Relaxed crystal structures

FeP4 (C2/c), relaxed in PBE:
{"group": "C2/c", "cell": {"a": 5.062, "b": 10.419, "c": 11.111, "beta": 90.94}, "sites": [["Fe", "4c", 0.25, 0.25, 0], ["Fe", "4e", 0, 0.5754, 0.25], ["P", "8f", 0.038, 0.4067, 0.5502], ["P", "8f", 0.06, 0.1034, 0.5241], ["P", "8f", 0.2018, 0.0728, 0.7161], ["P", "8f", 0.2019, 0.2312, 0.2067]]}

Ti2FeCoSb2 (I-42d), relaxed in PBE:
{"group": "I-42d", "cell": {"a": 5.922, "c": 11.855}, "sites": [["Fe", "4a", 0, 0, 0], ["Co", "4b", 0, 0, 0.5], ["Ti", "8d", 0.2525, 0.25, 0.125], ["Sb", "8d", 0.7517, 0.25, 0.125]]}

Zr2FeCoSb2 (I-42d), relaxed in PBE:
{"group": "I-42d", "cell": {"a": 6.127, "c": 12.27}, "sites": [["Fe", "4a", 0, 0, 0], ["Co", "4b", 0, 0, 0.5], ["Zr", "8d", 0.2557, 0.25, 0.125], ["Sb", "8d", 0.7548, 0.25, 0.125]]}

Cs7Fe4Te8 (Cmm2), relaxed in PBE:
{"group": "Cmm2", "cell": {"a": 13.158, "b": 13.318, "c": 9.361}, "sites": [["Cs", "2a", 0, 0, 0], ["Cs", "2a", 0, 0, 0.4929], ["Cs", "2b", 0, 0.5, 0.4978], ["Cs", "4c", 0.25, 0.25, 0.5027], ["Cs", "4c", 0.25, 0.25, 0.9996], ["Fe", "4d", 0.3937, 0, 0.8891], ["Fe", "4e", 0, 0.3961, 0.1087], ["Te", "4d", 0.2353, 0, 0.7268], ["Te", "4d", 0.3335, 0, 0.1511], ["Te", "4e", 0, 0.2382, 0.271], ["Te", "4e", 0, 0.3352, 0.8426]]}

Cs2Mg2FeTe4 (Ibam), relaxed in PBE:
{"group": "Ibam", "cell": {"a": 6.77, "b": 12.706, "c": 15.757}, "sites": [["Fe", "4a", 0, 0, 0.25], ["Mg", "8g", 0, 0.2644, 0.25], ["Te", "16k", 0.2256, 0.1226, 0.1504], ["Cs", "8j", 0.2392, 0.3753, 0]]}

Hf2FeCoSb2 (I-42d), relaxed in PBE:
{"group": "I-42d", "cell": {"a": 6.099, "c": 12.21}, "sites": [["Fe", "4a", 0, 0, 0], ["Co", "4b", 0, 0, 0.5], ["Hf", "8d", 0.2551, 0.25, 0.125], ["Sb", "8d", 0.7544, 0.25, 0.125]]}

Hf2FeCoAs2 (I-42d), relaxed in PBE:
{"group": "I-42d", "cell": {"a": 5.837, "c": 11.695}, "sites": [["Fe", "4a", 0, 0, 0], ["Co", "4b", 0, 0, 0.5], ["Hf", "8d", 0.2556, 0.25, 0.125], ["As", "8d", 0.7571, 0.25, 0.125]]}
